Relaxed structures: P42/nmc ZrO2(100) on P42/mnm GeO2(100)

2 cells of ZrO2(100) on 3 of GeO2(100), with [001] along [01-1]; the film is strained by +4.5% and −2.9% in the plane and −0.3% along its normal. The learned potential PET-MAD placed the film on the substrate, for up to three pairs of terminations. DFT then relaxed up to 6 Å on each side of the interface, with the rest of the substrate held and the rest of the film rigid, and the same atoms of each slab alone.

The strained slab of P42/nmc ZrO2(100) alone (44 O and 22 Zr atoms), relaxed in r2SCAN+rVV10:
66
Lattice="2.8753 4.3996 0 -5.7505 4.3996 0 0 0 32" pbc="T T F"
O -2.187 7.333 6.946
O -0.587 2.564 7.007
O 0.514 4.902 7.034
O -3.579 5.252 6.966
Zr 1.407 2.945 7.301
Zr -1.459 5.421 7.267
Zr -4.248 4.113 8.548
Zr -1.395 1.742 8.624
O -2.013 4.209 8.758
O 2.233 4.151 8.825
O -0.636 6.485 8.802
O 0.889 1.875 8.933
O -1.001 2.468 10.595
O -3.844 4.475 10.581
Zr 1.208 2.88 10.738
O 0.393 4.727 10.676
Zr -1.671 5.003 10.711
O -2.555 6.797 10.776
Zr -1.529 1.531 12.424
O 0.717 1.858 12.424
Zr -4.404 3.731 12.424
O 2.158 4.034 12.423
O -2.158 4.058 12.424
O -0.717 6.234 12.423
O -1.036 2.445 14.217
Zr 1.211 2.772 14.218
O -3.911 4.645 14.217
O 0.398 4.669 14.216
Zr -1.665 4.971 14.218
O -2.478 6.869 14.216
Zr -1.529 1.531 16.01
O 0.717 1.858 16.01
Zr -4.404 3.731 16.01
O 2.158 4.034 16.009
O -2.158 4.058 16.01
O -0.717 6.234 16.009
O -1.036 2.445 17.803
Zr 1.211 2.772 17.804
O -3.911 4.645 17.803
O 0.398 4.669 17.802
Zr -1.665 4.971 17.804
O -2.478 6.869 17.802
Zr -1.529 1.531 19.596
O 0.717 1.858 19.596
Zr -4.404 3.731 19.596
O 2.158 4.034 19.595
O -2.158 4.058 19.596
O -0.717 6.234 19.595
Zr 1.2 2.851 21.28
O 0.349 4.662 21.275
Zr -1.675 5.051 21.28
O -2.526 6.861 21.275
O -0.982 2.367 21.438
O -3.858 4.567 21.438
O 0.907 2 23.187
O -1.968 4.2 23.187
O 2.286 4.277 23.244
O -0.589 6.477 23.244
Zr -1.344 1.905 23.483
Zr -4.22 4.105 23.483
Zr 1.485 3.115 24.744
Zr -1.391 5.315 24.744
O -0.627 2.969 25.047
O -3.502 5.169 25.047
O 0.686 5.081 25.065
O -2.189 7.28 25.065
